Relaxed structures: Fd-3m La2Zr2O7(110) on P-3m1 SrMg2As2(0001)

2 cells of La2Zr2O7(110) on 10 of SrMg2As2(0001), with [1-10] along [1-100]; the film is strained by +2.1% and +0.0% in the plane and −0.6% along its normal. The learned potential PET-MAD placed the film on the substrate, for up to three pairs of terminations. DFT then relaxed up to 6 Å on each side of the interface, with the rest of the substrate held and the rest of the film rigid, and the same atoms of each slab alone.

The interface (60 As, 40 La, 60 Mg, 140 O, 30 Sr and 40 Zr atoms), relaxed in r2SCAN+rVV10:
370
Lattice="0 7.6245 0 -22.0099 0 0 0 0 56" pbc="T T F"
Mg -19.813 1.274 7.4
Mg -15.411 1.274 7.4
Mg -11.009 1.274 7.4
Mg -6.607 1.274 7.4
Mg -2.205 1.274 7.4
Mg -17.612 5.087 7.4
Mg -13.21 5.087 7.4
Mg -8.808 5.087 7.4
Mg -4.406 5.087 7.4
Mg -0.004 5.087 7.4
As -17.611 2.544 7.986
As -13.209 2.544 7.986
As -8.807 2.544 7.986
As -4.405 2.544 7.986
As -0.003 2.544 7.986
As -19.812 6.356 7.986
As -15.41 6.356 7.986
As -11.008 6.356 7.986
As -6.606 6.356 7.986
As -2.204 6.356 7.986
Sr -17.607 0.004 9.997
Sr -13.205 0.004 9.997
Sr -8.803 0.004 9.997
Sr -4.401 0.004 9.997
Sr 0.001 0.004 9.997
Sr -19.808 3.816 9.997
Sr -15.406 3.816 9.997
Sr -11.004 3.816 9.997
Sr -6.602 3.816 9.997
Sr -2.2 3.816 9.997
As -19.809 1.271 11.916
As -15.407 1.271 11.916
As -11.005 1.271 11.916
As -6.603 1.271 11.916
As -2.201 1.271 11.916
As -17.608 5.083 11.916
As -13.206 5.083 11.916
As -8.804 5.083 11.916
As -4.402 5.083 11.916
As 0 5.083 11.916
Mg -17.608 2.542 12.723
Mg -13.206 2.542 12.723
Mg -8.804 2.542 12.723
Mg -4.402 2.542 12.723
Mg 0 2.542 12.723
Mg -19.809 6.354 12.723
Mg -15.407 6.354 12.723
Mg -11.005 6.354 12.723
Mg -6.603 6.354 12.723
Mg -2.201 6.354 12.723
Mg -19.809 1.271 14.621
Mg -15.407 1.271 14.621
Mg -11.005 1.271 14.621
Mg -6.603 1.271 14.621
Mg -2.201 1.271 14.621
Mg -17.608 5.083 14.621
Mg -13.206 5.083 14.621
Mg -8.804 5.083 14.621
Mg -4.402 5.083 14.621
Mg 0 5.083 14.621
As -17.608 2.542 15.428
As -13.206 2.542 15.428
As -8.804 2.542 15.428
As -4.402 2.542 15.428
As 0 2.542 15.428
As -19.809 6.354 15.428
As -15.407 6.354 15.428
As -11.005 6.354 15.428
As -6.603 6.354 15.428
As -2.201 6.354 15.428
Sr -17.608 0 17.366
Sr -13.206 0 17.366
Sr -8.804 0 17.366
Sr -4.402 0 17.366
Sr 0 0 17.366
Sr -19.809 3.812 17.366
Sr -15.407 3.812 17.366
Sr -11.005 3.812 17.366
Sr -6.603 3.812 17.366
Sr -2.201 3.812 17.366
As -19.809 1.271 19.305
As -15.407 1.271 19.305
As -11.005 1.271 19.305
As -6.603 1.271 19.305
As -2.201 1.271 19.305
As -17.608 5.083 19.305
As -13.206 5.083 19.305
As -8.804 5.083 19.305
As -4.402 5.083 19.305
As 0 5.083 19.305
Mg -17.608 2.542 20.111
Mg -13.206 2.542 20.111
Mg -8.804 2.542 20.111
Mg -4.402 2.542 20.111
Mg 0 2.542 20.111
Mg -19.809 6.354 20.111
Mg -15.407 6.354 20.111
Mg -11.005 6.354 20.111
Mg -6.603 6.354 20.111
Mg -2.201 6.354 20.111
Mg -19.809 1.271 22.01
Mg -15.407 1.271 22.01
Mg -11.005 1.271 22.01
Mg -6.603 1.271 22.01
Mg -2.201 1.271 22.01
Mg -17.608 5.083 22.01
Mg -13.206 5.083 22.01
Mg -8.804 5.083 22.01
Mg -4.402 5.083 22.01
Mg 0 5.083 22.01
As -17.61 2.525 22.815
As -13.202 2.546 22.786
As -8.789 2.545 22.823
As -4.413 2.535 22.838
As -0.002 2.542 22.827
As -6.604 6.346 22.847
As -19.806 6.353 22.817
As -15.416 6.357 22.806
As -10.997 6.365 22.81
As -2.203 6.353 22.817
Sr -13.234 0.081 24.696
Sr -19.763 3.802 24.746
Sr -15.409 3.754 24.717
Sr -10.998 3.826 24.728
Sr -2.237 3.845 24.725
Sr -8.807 0.03 24.792
Sr -6.608 3.799 24.781
Sr -21.992 7.62 24.767
Sr -17.6 7.603 24.763
Sr -4.402 7.566 24.794
As -13.309 5.068 26.407
As -2.273 1.177 26.648
As -21.825 5.098 26.64
As -10.872 1.339 26.672
As -17.519 5.042 26.697
As -19.841 1.252 26.804
As -8.977 5.195 26.84
As -15.297 1.311 26.934
As -4.338 5.073 26.909
As -6.612 1.235 26.95
Mg -0.344 2.676 27.281
Mg -15.363 6.352 27.288
Mg -11.433 6.475 27.26
Mg -17.564 2.531 27.384
Mg -4.382 2.506 27.4
Mg -6.613 6.279 27.448
Mg -12.949 2.733 27.616
Mg -8.583 2.779 27.632
Mg -19.541 6.289 27.617
Mg -1.954 6.347 27.676
O -0.535 2.915 29.249
O -11.52 6.324 29.237
O -11.986 3.185 29.303
O -0.956 6.283 29.402
Zr -21.549 4.711 29.546
La -9.938 0.529 29.554
La -21.023 0.992 29.616
Zr -10.472 4.559 29.554
O -8.964 2.975 29.687
O -19.961 6.213 29.66
O -20.017 3.269 30.061
O -8.99 6.01 30.147
O -19.072 0.85 31.079
O -7.993 0.769 31.115
O -11.436 0.81 31.344
La -2.088 2.686 31.309
O -6.728 4.589 31.343
La -13.047 6.577 31.33
O -14.573 0.803 31.427
O -3.649 0.841 31.411
O -0.512 0.855 31.424
La -13.043 2.715 31.383
Zr -7.654 2.783 31.427
O -11.138 4.604 31.438
O -17.745 4.656 31.355
O -0.216 4.655 31.443
Zr -18.659 6.46 31.424
La -2.088 6.569 31.435
Zr -18.673 2.845 31.512
O -3.276 4.597 31.499
O -14.252 4.666 31.49
Zr -7.625 6.416 31.565
O -6.189 2.365 32.835
O -17.182 6.909 32.788
O -17.135 2.422 32.878
O -8.961 3.023 32.895
O -19.968 6.235 32.882
O -6.113 6.806 32.938
O -19.955 3 33.021
La -15.785 4.643 33.148
O -8.938 6.272 33.053
Zr -15.722 0.831 33.153
Zr -4.733 0.814 33.17
La -4.784 4.595 33.165
Zr -21.382 4.624 33.319
Zr -10.361 4.643 33.333
La -21.464 0.834 33.406
La -10.443 0.82 33.385
O -11.643 3.058 33.648
O -0.658 3.056 33.634
O -11.67 6.218 33.605
O -14.429 2.394 33.651
O -3.441 2.378 33.664
O -0.635 6.213 33.661
O -14.446 6.878 33.665
O -3.412 6.892 33.66
O -19.928 0.823 35.18
O -16.7 0.809 35.181
O -12.16 0.823 35.179
O -8.923 0.823 35.18
O -5.695 0.809 35.181
O -1.155 0.823 35.179
La -18.555 2.727 35.18
Zr -13.052 2.727 35.181
La -7.55 2.727 35.18
Zr -2.047 2.727 35.181
O -20.413 4.64 35.18
O -17.181 4.63 35.18
O -13.942 4.631 35.183
O -9.408 4.64 35.18
O -6.176 4.63 35.18
O -2.937 4.631 35.183
La -18.554 6.538 35.18
Zr -13.051 6.539 35.18
La -7.549 6.538 35.18
Zr -2.046 6.539 35.18
O -11.679 3.061 36.747
O -0.674 3.061 36.747
O -11.674 6.206 36.749
O -0.669 6.206 36.749
O -14.43 6.873 36.745
O -3.425 6.873 36.745
O -14.424 2.391 36.75
O -3.419 2.391 36.75
La -21.306 0.821 37.074
Zr -15.803 0.821 37.075
La -10.301 0.821 37.074
Zr -4.798 0.821 37.075
Zr -21.306 4.633 37.075
La -15.803 4.634 37.075
Zr -10.301 4.633 37.075
La -4.798 4.634 37.075
O -17.175 2.397 37.402
O -6.17 2.397 37.402
O -19.933 3.059 37.403
O -8.928 3.059 37.403
O -19.925 6.202 37.401
O -8.92 6.202 37.401
O -17.182 6.878 37.404
O -6.177 6.878 37.404
O -19.445 0.818 38.972
O -14.91 0.828 38.969
O -11.678 0.818 38.969
O -8.44 0.818 38.972
O -3.905 0.828 38.969
O -0.673 0.818 38.969
Zr -18.553 2.727 38.969
La -13.052 2.726 38.969
Zr -7.548 2.727 38.969
La -2.047 2.726 38.969
O -17.663 4.635 38.968
O -14.425 4.635 38.969
O -11.197 4.621 38.97
O -6.658 4.635 38.968
O -3.42 4.635 38.969
O -0.193 4.621 38.97
Zr -18.555 6.539 38.97
La -13.053 6.539 38.969
Zr -7.55 6.539 38.97
La -2.048 6.539 38.969
O -17.176 2.394 40.538
O -6.171 2.394 40.538
O -19.933 3.06 40.534
O -8.928 3.06 40.534
O -19.926 6.203 40.539
O -8.921 6.203 40.539
O -17.181 6.873 40.536
O -6.176 6.873 40.536
La -21.305 0.822 40.864
Zr -15.804 0.821 40.864
La -10.3 0.822 40.864
Zr -4.799 0.821 40.864
Zr -21.305 4.633 40.864
La -15.803 4.633 40.863
Zr -10.3 4.633 40.864
La -4.798 4.633 40.863
O -14.423 2.39 41.191
O -3.418 2.39 41.191
O -11.68 3.065 41.194
O -0.675 3.065 41.194
O -11.673 6.209 41.191
O -0.668 6.209 41.191
O -14.43 6.872 41.192
O -3.425 6.872 41.192
O -19.928 0.823 42.758
O -16.7 0.809 42.759
O -12.16 0.823 42.758
O -8.923 0.823 42.758
O -5.695 0.809 42.759
O -1.155 0.823 42.758
La -18.555 2.727 42.758
Zr -13.052 2.727 42.759
La -7.55 2.727 42.758
Zr -2.047 2.727 42.759
O -20.413 4.64 42.758
O -17.181 4.63 42.759
O -13.942 4.631 42.761
O -9.408 4.64 42.758
O -6.176 4.63 42.759
O -2.937 4.631 42.761
La -18.554 6.538 42.759
Zr -13.051 6.539 42.758
La -7.549 6.538 42.759
Zr -2.046 6.539 42.758
O -14.423 2.377 44.288
O -3.418 2.377 44.288
O -11.651 3.039 44.298
O -0.646 3.039 44.298
O -11.653 6.229 44.298
O -0.648 6.229 44.298
O -14.425 6.887 44.282
O -3.421 6.887 44.282
La -21.44 0.822 44.534
La -10.435 0.822 44.534
Zr -21.386 4.636 44.559
Zr -10.381 4.636 44.559
Zr -15.716 0.818 44.798
Zr -4.711 0.818 44.798
La -15.815 4.637 44.825
La -4.81 4.637 44.825
O -19.969 3.041 44.926
O -8.964 3.041 44.926
O -19.97 6.228 44.932
O -8.965 6.228 44.932
O -17.161 2.369 45.115
O -6.156 2.369 45.115
O -17.156 6.895 45.126
O -6.151 6.895 45.126
Zr -18.726 2.819 46.447
Zr -7.721 2.819 46.447
O -17.791 4.632 46.531
O -14.254 4.632 46.46
O -11.205 4.63 46.457
O -6.786 4.632 46.531
O -3.249 4.632 46.46
O -0.2 4.63 46.457
Zr -18.727 6.444 46.454
Zr -7.722 6.444 46.454
O -14.577 0.817 46.553
O -11.432 0.82 46.561
O -3.572 0.817 46.553
O -0.428 0.82 46.561
La -13.037 2.706 46.599
La -2.032 2.706 46.599
La -13.037 6.56 46.606
La -2.031 6.56 46.606
O -19.262 0.821 46.741
O -8.257 0.821 46.741
O -19.95 3.143 48.041
O -8.945 3.143 48.041
O -19.95 6.117 48.045
O -8.945 6.117 48.045
Zr -21.497 4.635 48.277
Zr -10.492 4.635 48.277
La -21.135 0.839 48.366
La -10.13 0.839 48.366
O -11.599 2.92 48.602
O -0.594 2.92 48.602
O -11.612 6.332 48.603
O -0.607 6.332 48.603

The strained slab of Fd-3m La2Zr2O7(110) alone (40 La, 140 O and 40 Zr atoms), relaxed in r2SCAN+rVV10:
220
Lattice="0 7.6245 0 -22.0099 0 0 0 0 33.6" pbc="T T F"
O -11.588 2.918 7.176
O -0.582 2.918 7.177
O -11.591 6.347 7.177
O -0.588 6.344 7.176
La -21.172 0.834 7.404
La -10.166 0.828 7.403
Zr -21.501 4.638 7.49
Zr -10.496 4.635 7.489
O -19.941 3.142 7.722
O -8.937 3.143 7.723
O -19.942 6.121 7.721
O -8.938 6.122 7.721
O -19.323 0.822 9.064
O -8.31 0.822 9.057
O -14.592 0.821 9.219
O -11.49 0.822 9.214
O -3.588 0.821 9.219
O -0.486 0.821 9.213
La -13.057 2.704 9.176
La -2.052 2.705 9.177
La -13.056 6.563 9.173
La -2.053 6.563 9.173
Zr -18.73 2.818 9.322
Zr -7.725 2.818 9.322
O -17.799 4.633 9.257
O -14.281 4.633 9.273
O -11.204 4.634 9.307
O -6.792 4.633 9.256
O -3.277 4.633 9.273
O -0.199 4.633 9.307
Zr -18.732 6.45 9.319
Zr -7.726 6.449 9.318
O -17.163 2.367 10.649
O -17.161 6.899 10.641
O -6.156 6.898 10.642
O -6.159 2.368 10.65
O -19.98 3.035 10.841
O -8.975 3.034 10.841
O -19.98 6.234 10.839
O -8.976 6.235 10.838
Zr -15.726 0.82 10.974
Zr -4.721 0.82 10.974
La -15.817 4.633 10.951
La -4.812 4.634 10.951
La -21.416 0.822 11.209
La -10.412 0.822 11.21
Zr -21.393 4.635 11.211
Zr -10.388 4.635 11.211
O -14.436 2.394 11.472
O -3.431 2.394 11.472
O -11.665 3.047 11.465
O -0.66 3.046 11.464
O -11.665 6.223 11.466
O -0.66 6.223 11.466
O -14.434 6.872 11.473
O -3.429 6.873 11.473
O -19.931 0.824 13.012
O -16.703 0.81 13.012
O -12.164 0.824 13.011
O -8.926 0.824 13.012
O -5.698 0.81 13.012
O -1.159 0.824 13.011
La -18.558 2.728 13.011
Zr -13.056 2.728 13.012
La -7.554 2.728 13.011
Zr -2.051 2.728 13.012
O -20.416 4.641 13.011
O -17.184 4.631 13.012
O -13.946 4.632 13.014
O -9.411 4.641 13.011
O -6.179 4.631 13.012
O -2.941 4.632 13.014
La -18.558 6.54 13.012
Zr -13.054 6.541 13.011
La -7.553 6.54 13.012
Zr -2.049 6.541 13.011
O -14.427 2.392 14.582
O -3.422 2.392 14.582
O -11.682 3.062 14.578
O -0.677 3.062 14.578
O -11.677 6.207 14.58
O -0.672 6.207 14.58
O -14.434 6.874 14.577
O -3.429 6.874 14.577
La -21.309 0.822 14.905
Zr -15.806 0.822 14.906
La -10.304 0.822 14.905
Zr -4.801 0.822 14.906
Zr -21.31 4.635 14.906
La -15.806 4.635 14.906
Zr -10.305 4.635 14.906
La -4.801 4.635 14.906
O -17.178 2.398 15.233
O -6.174 2.398 15.233
O -19.936 3.061 15.234
O -8.931 3.061 15.234
O -19.929 6.203 15.233
O -8.924 6.203 15.233
O -17.186 6.879 15.236
O -6.181 6.879 15.236
O -19.448 0.82 16.803
O -14.913 0.829 16.8
O -11.682 0.819 16.801
O -8.443 0.82 16.803
O -3.908 0.829 16.8
O -0.677 0.819 16.801
Zr -18.557 2.728 16.8
La -13.055 2.727 16.801
Zr -7.552 2.728 16.8
La -2.05 2.727 16.801
O -17.666 4.636 16.8
O -14.429 4.636 16.801
O -11.201 4.622 16.801
O -6.661 4.636 16.8
O -3.424 4.636 16.801
O -0.196 4.622 16.801
Zr -18.558 6.54 16.801
La -13.056 6.54 16.8
Zr -7.553 6.54 16.801
La -2.051 6.54 16.8
O -17.18 2.395 18.369
O -6.175 2.395 18.369
O -19.936 3.062 18.366
O -8.931 3.062 18.366
O -19.929 6.204 18.371
O -8.925 6.204 18.371
O -17.185 6.875 18.367
O -6.18 6.875 18.367
La -21.309 0.823 18.695
Zr -15.807 0.822 18.695
La -10.304 0.823 18.695
Zr -4.802 0.822 18.695
Zr -21.309 4.635 18.695
La -15.807 4.635 18.694
Zr -10.304 4.635 18.695
La -4.802 4.635 18.694
O -14.426 2.391 19.022
O -3.421 2.391 19.022
O -11.683 3.067 19.025
O -0.678 3.067 19.025
O -11.676 6.21 19.023
O -0.671 6.21 19.023
O -14.434 6.873 19.023
O -3.429 6.873 19.023
O -19.931 0.824 20.59
O -16.703 0.81 20.59
O -12.164 0.824 20.589
O -8.926 0.824 20.59
O -5.698 0.81 20.59
O -1.159 0.824 20.589
La -18.558 2.728 20.589
Zr -13.056 2.728 20.59
La -7.554 2.728 20.589
Zr -2.051 2.728 20.59
O -20.416 4.641 20.59
O -17.184 4.631 20.59
O -13.946 4.632 20.593
O -9.411 4.641 20.59
O -6.179 4.631 20.59
O -2.941 4.632 20.593
La -18.558 6.54 20.59
Zr -13.054 6.541 20.589
La -7.553 6.54 20.59
Zr -2.049 6.541 20.589
O -14.426 2.378 22.119
O -3.421 2.378 22.119
O -11.655 3.04 22.129
O -0.65 3.04 22.129
O -11.656 6.23 22.13
O -0.651 6.23 22.13
O -14.429 6.888 22.113
O -3.424 6.888 22.113
La -21.443 0.823 22.365
La -10.438 0.823 22.365
Zr -21.389 4.637 22.39
Zr -10.384 4.637 22.39
Zr -15.72 0.82 22.629
Zr -4.715 0.82 22.629
La -15.819 4.638 22.657
La -4.814 4.638 22.657
O -19.973 3.042 22.758
O -8.967 3.042 22.758
O -19.974 6.229 22.763
O -8.969 6.229 22.763
O -17.164 2.37 22.946
O -6.159 2.37 22.946
O -17.16 6.896 22.957
O -6.155 6.896 22.957
Zr -18.729 2.82 24.278
Zr -7.724 2.82 24.278
O -14.258 4.633 24.291
O -11.208 4.631 24.288
O -3.253 4.633 24.291
O -0.203 4.631 24.288
Zr -18.731 6.445 24.285
Zr -7.726 6.445 24.285
O -14.581 0.819 24.385
O -11.436 0.822 24.393
O -3.576 0.819 24.385
O -0.431 0.822 24.393
La -13.04 2.708 24.43
La -2.035 2.708 24.43
O -17.794 4.633 24.362
O -6.789 4.633 24.362
La -13.04 6.561 24.438
La -2.035 6.561 24.438
O -19.266 0.822 24.572
O -8.261 0.822 24.572
O -19.954 3.144 25.872
O -8.949 3.144 25.872
O -19.953 6.118 25.876
O -8.948 6.118 25.876
Zr -21.5 4.636 26.108
Zr -10.495 4.636 26.108
La -21.139 0.84 26.198
La -10.134 0.84 26.198
O -11.602 2.922 26.433
O -0.598 2.922 26.433
O -11.615 6.333 26.434
O -0.61 6.333 26.434
